Relaxed surfaces of LaGaTe2 (P21/m)

Miller indices refer to the conventional cell with roughly a = 6.3 Å, b = 4.6 Å, c = 8.9 Å, beta = 110.4°. A slab's termination, or an adsorbate's site, needn't be the most stable one. Unless it was free, the lattice is the bulk crystal's, which may come from another functional.

A (011) slab (6 Ga, 6 La and 12 Te atoms), relaxed in r2SCAN+rVV10:
24
Lattice="6.2932 0 0 -3.07 9.4325 0 0 0 27.0151" pbc="T T F"
Ga 2.383 0.239 8.083
Te 4.927 1.199 8.266
Te 0.097 6.867 8.794
La 3.247 7.882 9.43
La 0.005 3.76 9.852
Te 3.187 4.685 10.129
Te 1.585 1.046 10.899
Ga 4.214 1.697 11.065
Ga -0.696 7.354 11.576
Te 1.726 8.388 12.218
Te 0.108 4.753 12.837
La 3.3 5.682 13.27
La -0.077 1.601 13.746
Te 3.115 2.53 14.178
Te -1.572 8.328 14.797
Ga 0.849 9.361 15.439
Ga -0.99 5.586 15.95
Te 1.638 6.237 16.116
Te 0.036 2.598 16.886
La 3.218 3.523 17.164
La 3.199 8.834 17.585
Te 3.126 0.416 18.221
Te -1.703 6.084 18.749
Ga 0.841 7.044 18.932

A (011) slab with CO added as an adsorbate (1 C, 6 Ga, 6 La, 1 O and 12 Te atoms), relaxed in r2SCAN+rVV10 with the first 12 atoms held:
26
Lattice="6.2932 0 0 -3.07 9.4325 0 0 0 27.0151" pbc="T T F"
Ga 2.383 0.239 6.833
Te 4.927 1.199 7.016
Te 0.097 6.867 7.544
La 3.247 7.882 8.18
La 0.005 3.76 8.602
Te 3.187 4.685 8.879
Te 1.585 1.046 9.649
Ga 4.214 1.697 9.815
Ga -0.696 7.354 10.326
Te 1.726 8.388 10.968
Te 0.108 4.753 11.587
La 3.3 5.682 12.02
La -0.08 1.601 12.484
Te 3.112 2.528 12.914
Te -1.568 8.332 13.551
Ga 0.84 9.384 14.202
Ga -0.975 5.592 14.7
Te 1.647 6.25 14.873
Te 0.034 2.592 15.611
La 3.234 3.542 15.928
La 3.204 8.842 16.335
Te 3.121 0.435 16.99
Te -1.683 6.103 17.515
Ga 0.853 7.073 17.679
C 1.814 3.704 18.338
O 1.244 3.691 19.311

A (101) slab (6 Ga, 6 La and 12 Te atoms), relaxed in r2SCAN+rVV10:
24
Lattice="4.5028 0 0 0 12.5046 0 0 0 27.496" pbc="T T F"
Ga 1.126 10.094 7.647
Te 1.126 3.194 8.093
Te 3.377 8.291 8.762
La 1.126 5.987 9.52
La 3.377 1.777 9.871
Te 1.126 11.733 10.043
Ga 3.377 9.681 11.133
Te 3.377 4.662 11.338
Ga 1.126 2.611 12.065
Te 1.126 7.791 12.252
Te 3.377 0.764 13.049
La 1.126 10.866 13.276
La 3.377 6.351 14.22
Te 1.126 3.948 14.447
Te 3.377 9.426 15.244
Ga 3.377 2.101 15.431
Te 1.126 0.05 16.158
Ga 1.126 7.536 16.363
Te 3.377 5.484 17.453
La 1.126 2.935 17.625
La 3.377 11.23 17.976
Te 1.126 8.925 18.734
Te 3.377 1.518 19.403
Ga 3.377 7.123 19.849

A (012) slab (8 Ga, 8 La and 16 Te atoms), relaxed in r2SCAN+rVV10 with the first 16 atoms held:
32
Lattice="6.2932 0 0 -3.07 12.2392 0 0 0 25.801" pbc="T T F"
La -0.041 7.437 10.869
Ga 2.252 1.433 10.995
Te 1.523 4.531 11.037
Te 0.082 10.706 11.097
Te 4.77 2.095 11.715
Te 3.141 8.159 11.654
Ga 4.042 5.194 11.757
La 3.264 11.429 11.882
La -0.041 4.123 13.919
Ga -0.818 10.359 14.044
Te 1.523 1.218 14.086
Te 0.082 7.393 14.147
Te 3.141 4.846 14.704
Ga 4.042 1.881 14.806
Te 1.7 11.021 14.764
La 3.264 8.116 14.932
Te 1.483 7.873 7.941
Te 3.116 1.722 8.031
Ga 2.027 4.998 8.114
La 0.008 10.786 8.063
Te 3.173 11.488 8.53
Te 4.713 5.411 8.766
Ga 3.922 8.515 8.845
La -0.017 2.523 8.873
La 0.017 0.79 16.928
Ga -0.699 7.037 16.956
Te -1.49 10.141 17.035
Te 0.051 4.064 17.271
La 3.215 4.766 17.738
Ga 1.196 10.555 17.687
Te 3.177 1.591 17.77
Te 1.74 7.68 17.86

A (11-2) slab (8 Ga, 8 La and 16 Te atoms), relaxed in r2SCAN+rVV10 with the first 16 atoms held:
32
Lattice="7.7382 0 0 0.0012 9.968 0 0 0 25.9806" pbc="T T F"
La 4.429 4.542 10.865
Te 7.012 2.497 11.124
Te 3.22 7.579 11.124
Ga 1.177 9.912 11.137
Te 3.224 1.572 11.812
Ga 1.322 4.124 11.799
Te 7.018 6.457 11.812
La 5.808 9.495 12.071
La 1.809 6.576 13.91
Ga 6.294 1.979 14.182
Te 4.391 4.531 14.169
Te 0.599 9.614 14.169
Ga 6.44 6.159 14.844
Te 0.604 3.606 14.857
Te 4.397 8.492 14.857
La 3.186 1.561 15.116
Te 5.874 5.516 8.03
Te 1.814 0.47 8.079
La 7.128 2.556 8.088
Ga 3.822 7.475 8.153
Te 5.81 9.511 8.707
Te 1.886 4.46 8.832
Ga 3.929 1.871 8.947
La 0.645 7.457 9.068
La 6.972 8.614 16.912
Ga 3.687 4.232 17.034
Te 5.73 1.643 17.149
Te 1.807 6.559 17.274
Ga 3.795 8.596 17.828
La 0.487 3.547 17.893
Te 5.802 5.633 17.902
Te 1.742 0.587 17.95

A (001) slab (4 Ga, 4 La and 8 Te atoms), relaxed in r2SCAN+rVV10:
16
Lattice="4.5028 0 0 0 6.2932 0 0 0 31.0655" pbc="T T F"
Te 3.377 4.383 7.739
Ga 3.377 0.49 8.866
La 1.126 3.082 9.582
Te 1.126 6.224 10.718
Te 3.377 3.145 12.041
La 3.377 0.042 13.146
Ga 1.126 2.273 13.916
Te 1.126 4.767 14.952
Te 3.377 1.526 16.114
Ga 3.377 4.021 17.149
La 1.126 6.251 17.919
Te 1.126 3.148 19.024
Te 3.377 0.069 20.347
La 3.377 3.211 21.483
Ga 1.126 5.803 22.2
Te 1.126 1.91 23.327

A (101) slab (6 Ga, 6 La and 12 Te atoms), relaxed in r2SCAN+rVV10:
24
Lattice="4.5028 0 0 0 12.5046 0 0 0 28.8116" pbc="T T F"
Te 1.126 2.836 8.581
Ga 3.377 4.495 8.77
Te 3.377 8.441 9.43
La 1.126 6.332 10.084
La 3.377 1.389 10.712
Te 1.126 11.621 10.731
Te 3.377 4.516 11.761
Ga 3.377 9.735 11.756
Ga 1.126 2.609 12.639
Te 1.126 7.756 12.932
Te 3.377 0.741 13.852
La 1.126 10.836 13.935
La 3.377 6.381 14.876
Te 1.126 3.971 14.96
Te 3.377 9.461 15.88
Ga 3.377 2.103 16.172
Te 1.126 0.196 17.051
Ga 1.126 7.482 17.055
La 1.126 3.324 18.1
Te 3.377 5.595 18.081
La 3.377 10.884 18.728
Te 1.126 8.775 19.382
Ga 1.126 0.217 20.042
Te 3.377 1.876 20.23

A (011) slab (10 Ga, 10 La and 20 Te atoms), relaxed in r2SCAN+rVV10 with the first 16 atoms held:
40
Lattice="6.2932 0 0 -3.07 9.4325 0 0 0 34.9284" pbc="T T F"
La -0.041 1.589 13.673
Te 3.141 2.526 14.183
Te -1.547 8.326 14.771
Ga 0.972 9.186 15.239
Ga -0.818 5.38 15.733
Te 1.7 6.24 16.2
Te 0.082 2.607 16.789
La 3.264 3.545 17.298
La 3.182 8.872 17.63
Te 3.141 0.377 18.139
Te -1.547 6.177 18.728
Ga 0.972 7.036 19.195
Ga -0.818 3.231 19.69
Te 1.7 4.09 20.157
Te 0.082 0.458 20.746
La 3.264 1.395 21.255
Ga 2.393 0.246 8.035
Te 4.934 1.218 8.255
Te 0.093 6.882 8.787
La 3.247 7.889 9.403
La -0.011 3.781 9.827
Te 3.176 4.697 10.139
Te 1.587 1.062 10.842
Ga 4.182 1.767 11.083
Ga -0.739 7.419 11.605
Te 1.722 8.384 12.205
Te 0.113 4.767 12.837
La 3.295 5.679 13.309
La 3.151 6.737 21.62
Te 0.04 7.65 22.091
Te 4.724 4.032 22.723
Ga 0.892 4.997 23.323
Ga 5.334 1.217 23.845
Te 1.636 1.922 24.086
Te 3.27 7.719 24.789
La 0.164 8.635 25.101
La 3.199 4.527 25.525
Te 0.06 5.534 26.141
Te 4.583 1.766 26.674
Ga 0.83 2.738 26.893
